Relaxed surfaces of SnGeS2 (Pmc21)

Miller indices refer to the conventional cell with roughly a = 3.8 Å, b = 4.4 Å, c = 10.9 Å. A slab's termination, or an adsorbate's site, needn't be the most stable one. Unless it was free, the lattice is the bulk crystal's, which may come from another functional.

A (001) slab (2 Ge, 4 S and 2 Sn atoms), relaxed in r2SCAN+rVV10 with the first 4 atoms held:
8
Lattice="3.7774 0 0 0 4.4456 0 0 0 22.5099" pbc="T T F"
S 1.889 3.232 9.485
Sn 0 0.541 9.969
Ge 1.889 1.723 12.541
S 0 3.281 12.746
Ge 1.889 2.696 7.141
S 0 1.133 7.415
S 1.889 1.184 14.901
Sn 0 3.857 15.286

A (010) slab (6 Ge, 12 S and 6 Sn atoms), relaxed in r2SCAN+rVV10:
24
Lattice="3.7774 0 0 0 10.8025 0 0 0 28.6983" pbc="T T F"
Sn 0 4.881 7.532
S 0 2.651 8.824
S 1.889 5.847 9.02
Ge 1.889 8.297 9.413
Ge 1.889 2.858 10.399
S 1.889 0.52 10.829
S 0 8.056 10.953
Sn 0 5.373 11.643
Sn 0 0.056 12.576
S 0 2.669 13.304
S 1.889 5.914 13.362
Ge 1.889 8.267 13.838
Ge 1.889 2.866 14.86
S 1.889 0.513 15.337
S 0 8.07 15.394
Sn 0 5.457 16.122
Sn 0 10.774 17.056
S 0 2.655 17.746
S 1.889 5.921 17.869
Ge 1.889 8.259 18.299
Ge 1.889 2.896 19.285
S 1.889 0.446 19.678
S 0 8.052 19.874
Sn 0 10.282 21.167

A (011) slab (6 Ge, 12 S and 6 Sn atoms), relaxed in r2SCAN+rVV10 with the first 10 atoms held:
24
Lattice="3.7774 0 0 0 11.6815 0 0 0 26.4986" pbc="T T F"
Ge 1.889 7.019 11.136
Sn 0 9.848 11.251
Ge 1.889 1.644 12.268
S 1.889 5.044 12.5
S 1.889 10.963 12.689
S 0 2.047 13.786
S 0 7.928 13.885
Sn 0 5.264 14.307
Ge 1.889 8.71 15.248
Sn 0 11.54 15.362
Sn 0 7.825 7.674
Ge 1.889 0.685 8.234
S 1.889 3.138 8.412
S 1.889 9.206 8.686
S 0 0.471 9.808
S 0 6.171 9.8
Sn 0 3.339 10.175
Ge 1.889 3.506 16.519
S 1.889 6.663 16.589
S 1.889 1.009 16.817
S 0 9.799 17.943
S 0 3.866 18.024
Sn 0 6.558 18.361
Ge 1.889 11.082 18.785

A (012) slab (6 Ge, 12 S and 6 Sn atoms), relaxed in r2SCAN+rVV10 with the first 8 atoms held:
24
Lattice="3.7774 0 0 0 13.9909 0 0 0 23.255" pbc="T T F"
S 1.889 10.889 10.572
S 0 0.062 11.049
Ge 1.889 7.57 11.35
Sn 0 3.947 11.399
Ge 1.889 1.21 12.121
Sn 0 11.63 12.234
S 1.889 5.436 12.446
S 0 8.402 12.683
S 1.889 7.933 7.292
S 0 11.171 7.57
Ge 1.889 5.582 7.892
Sn 0 1.09 8.5
Ge 1.889 12.273 8.623
Sn 0 8.813 8.832
S 1.889 2.648 9.217
S 0 5.797 9.473
S 1.889 13.618 13.955
S 0 2.966 14.372
Ge 1.889 4.401 14.801
Ge 1.889 10.562 14.804
Sn 0 7.072 14.912
Sn 0 0.018 15.699
S 1.889 8.454 15.985
S 0 11.383 16.123
